Relaxed crystal structures

Sn2C (Cmcm), relaxed in r2SCAN:
{"group": "Cmcm", "cell": {"a": 12.139, "b": 19.232, "c": 3.691}, "sites": [["Sn", "4c", 0, 0.1282, 0.25], ["Sn", "4c", 0, 0.751, 0.25], ["Sn", "8g", 0.1473, 0.342, 0.25], ["Sn", "8g", 0.2127, 0.0633, 0.25], ["C", "4c", 0, 0.4162, 0.25], ["C", "8f", 0, 0.4641, 0.56]]}

Sn2C (P-3m1), relaxed in r2SCAN:
{"group": "P-3m1", "cell": {"a": 4.821, "c": 34.435}, "sites": [["C", "6i", 0.1666, 0.8334, -0.0001], ["C", "2d", "1/3", "2/3", -0.0002], ["Sn", "2c", 0, 0, 0.4585], ["Sn", "2d", "1/3", "2/3", 0.4335], ["Sn", "2d", "1/3", "2/3", 0.3504], ["Sn", "2d", "2/3", "1/3", 0.3254], ["Sn", "2d", "2/3", "1/3", 0.2422], ["Sn", "2c", 0, 0, 0.2174], ["Sn", "2c", 0, 0, 0.1335], ["Sn", "2d", "1/3", "2/3", 0.1096]]}

Sn2C (P-3m1), relaxed in r2SCAN:
{"group": "P-3m1", "cell": {"a": 4.819, "c": 100.946}, "sites": [["C", "6i", 0.1667, 0.8333, 0], ["C", "2d", "1/3", "2/3", 0], ["C", "6i", 0.5, 0.5, 0.0349], ["C", "6i", 0.1667, 0.8333, 0.0349], ["C", "2c", 0, 0, 0.0349], ["C", "2d", "2/3", "1/3", 0.035], ["Sn", "2c", 0, 0, 0.4858], ["Sn", "2d", "1/3", "2/3", 0.4773], ["Sn", "2d", "1/3", "2/3", 0.449], ["Sn", "2d", "2/3", "1/3", 0.4405], ["Sn", "2d", "2/3", "1/3", 0.4122], ["Sn", "2c", 0, 0, 0.4036], ["Sn", "2c", 0, 0, 0.3753], ["Sn", "2d", "1/3", "2/3", 0.3668], ["Sn", "2d", "1/3", "2/3", 0.3385], ["Sn", "2d", "2/3", "1/3", 0.33], ["Sn", "2d", "2/3", "1/3", 0.3017], ["Sn", "2c", 0, 0, 0.2931], ["Sn", "2c", 0, 0, 0.2648], ["Sn", "2d", "1/3", "2/3", 0.2563], ["Sn", "2d", "1/3", "2/3", 0.228], ["Sn", "2d", "2/3", "1/3", 0.2194], ["Sn", "2d", "2/3", "1/3", 0.1911], ["Sn", "2c", 0, 0, 0.1826], ["Sn", "2c", 0, 0, 0.1543], ["Sn", "2d", "1/3", "2/3", 0.1457], ["Sn", "2d", "1/3", "2/3", 0.1174], ["Sn", "2d", "2/3", "1/3", 0.1089], ["Sn", "2d", "2/3", "1/3", 0.0803], ["Sn", "2c", 0, 0, 0.0721]]}

Sn2C (P-3m1), relaxed in r2SCAN:
{"group": "P-3m1", "cell": {"a": 3.43, "c": 6.157}, "sites": [["C", "1a", 0, 0, 0], ["Sn", "2d", "1/3", "2/3", 0.2199]]}

Sn2C (Pmma), relaxed in r2SCAN:
{"group": "Pmma", "cell": {"a": 4.806, "b": 4.347, "c": 33.209}, "sites": [["C", "4k", 0.25, 0.3342, 0.0001], ["C", "4g", 0, 0.1658, 0], ["Sn", "2e", 0.25, 0, 0.4765], ["Sn", "2f", 0.25, 0.5, 0.423], ["Sn", "2f", 0.75, 0.5, 0.3761], ["Sn", "2e", 0.75, 0, 0.3224], ["Sn", "2e", 0.25, 0, 0.2755], ["Sn", "2f", 0.25, 0.5, 0.2213], ["Sn", "2f", 0.75, 0.5, 0.1741], ["Sn", "2e", 0.75, 0, 0.1161]]}

Sn2C (I41/amd), relaxed in r2SCAN:
{"group": "I4_1/amd", "origin": 1, "cell": {"a": 3.775, "c": 18.314}, "sites": [["C", "4a", 0, 0, 0], ["Sn", "8e", 0, 0, 0.3161]]}

Sn2C (P3m1), relaxed in r2SCAN:
{"group": "P3m1", "cell": {"a": 4.819, "c": 100.971}, "sites": [["C", "3d", 0.5, 0.5, 0], ["C", "3d", 0.1667, 0.8333, 0], ["C", "1a", 0, 0, 0], ["C", "1c", "2/3", "1/3", 0], ["C", "3d", 0.1667, 0.8333, 0.0349], ["C", "3d", 0.8333, 0.1667, 0.0349], ["C", "1b", "1/3", "2/3", 0.0349], ["C", "1c", "2/3", "1/3", 0.0349], ["C", "3d", 0.1667, 0.8333, 0.9651], ["C", "3d", 0.8333, 0.1667, 0.9651], ["C", "1b", "1/3", "2/3", 0.9651], ["C", "1c", "2/3", "1/3", 0.9651], ["Sn", "1a", 0, 0, 0.4859], ["Sn", "1b", "1/3", "2/3", 0.4773], ["Sn", "1b", "1/3", "2/3", 0.449], ["Sn", "1c", "2/3", "1/3", 0.4405], ["Sn", "1c", "2/3", "1/3", 0.4122], ["Sn", "1a", 0, 0, 0.4037], ["Sn", "1a", 0, 0, 0.3754], ["Sn", "1b", "1/3", "2/3", 0.3669], ["Sn", "1b", "1/3", "2/3", 0.3386], ["Sn", "1c", "2/3", "1/3", 0.33], ["Sn", "1c", "2/3", "1/3", 0.3018], ["Sn", "1a", 0, 0, 0.2932], ["Sn", "1a", 0, 0, 0.2649], ["Sn", "1b", "1/3", "2/3", 0.2564], ["Sn", "1b", "1/3", "2/3", 0.2281], ["Sn", "1c", "2/3", "1/3", 0.2196], ["Sn", "1c", "2/3", "1/3", 0.1913], ["Sn", "1a", 0, 0, 0.1827], ["Sn", "1a", 0, 0, 0.1544], ["Sn", "1b", "1/3", "2/3", 0.1459], ["Sn", "1b", "1/3", "2/3", 0.1175], ["Sn", "1c", "2/3", "1/3", 0.109], ["Sn", "1c", "2/3", "1/3", 0.0804], ["Sn", "1a", 0, 0, 0.0723], ["Sn", "1a", 0, 0, 0.5142], ["Sn", "1c", "2/3", "1/3", 0.5227], ["Sn", "1c", "2/3", "1/3", 0.551], ["Sn", "1b", "1/3", "2/3", 0.5595], ["Sn", "1b", "1/3", "2/3", 0.5878], ["Sn", "1a", 0, 0, 0.5963], ["Sn", "1a", 0, 0, 0.6246], ["Sn", "1c", "2/3", "1/3", 0.6331], ["Sn", "1c", "2/3", "1/3", 0.6614], ["Sn", "1b", "1/3", "2/3", 0.67], ["Sn", "1b", "1/3", "2/3", 0.6983], ["Sn", "1a", 0, 0, 0.7068], ["Sn", "1a", 0, 0, 0.7351], ["Sn", "1c", "2/3", "1/3", 0.7436], ["Sn", "1c", "2/3", "1/3", 0.7719], ["Sn", "1b", "1/3", "2/3", 0.7805], ["Sn", "1b", "1/3", "2/3", 0.8088], ["Sn", "1a", 0, 0, 0.8173], ["Sn", "1a", 0, 0, 0.8456], ["Sn", "1c", "2/3", "1/3", 0.8541], ["Sn", "1c", "2/3", "1/3", 0.8825], ["Sn", "1b", "1/3", "2/3", 0.891], ["Sn", "1b", "1/3", "2/3", 0.9196], ["Sn", "1a", 0, 0, 0.9277]]}

Sn2C (P21), relaxed in r2SCAN:
{"group": "P2_1", "cell": {"a": 8.326, "b": 4.819, "c": 35.104, "beta": 96.35}, "sites": [["Sn", "2a", 0.0426, 0.0003, 0.2559], ["Sn", "2a", 0.0008, 0.5001, 0.8264], ["Sn", "2a", 0.2055, 0.5013, 0.398], ["Sn", "2a", 0.1129, 0.5, 0.0656], ["Sn", "2a", 0.1497, 0.5001, 0.1474], ["Sn", "2a", 0.1196, 0.0003, 0.7211], ["Sn", "2a", 0.1332, 0.0006, 0.6399], ["Sn", "2a", 0.3273, 1.0013, 0.3633], ["Sn", "2a", 0.2319, 1, 0.9595], ["Sn", "2a", 0.27, 1, 0.0414], ["Sn", "2a", 0.3941, 0.0005, 0.282], ["Sn", "2a", 0.3471, 0.5001, 0.8519], ["Sn", "2a", 0.3841, 0.5, 0.9338], ["Sn", "2a", 0.3281, 0.5006, 0.633], ["Sn", "2a", 0.4944, 0.5002, 0.1718], ["Sn", "2a", 0.5374, 0.5004, 0.2534], ["C", "2a", 0.0838, 0.0332, 0.5012], ["C", "2a", 0.0839, 0.5332, 0.5013], ["C", "2a", 0.1676, 0.2832, 0.5022], ["C", "2a", 0.1676, 0.7832, 0.5021], ["C", "2a", 0.3345, 0.2832, 0.5022], ["C", "2a", 0.3344, 0.7832, 0.5021], ["C", "2a", 0.4173, 0.0332, 0.5012], ["C", "2a", 0.4174, 0.5332, 0.5013]]}
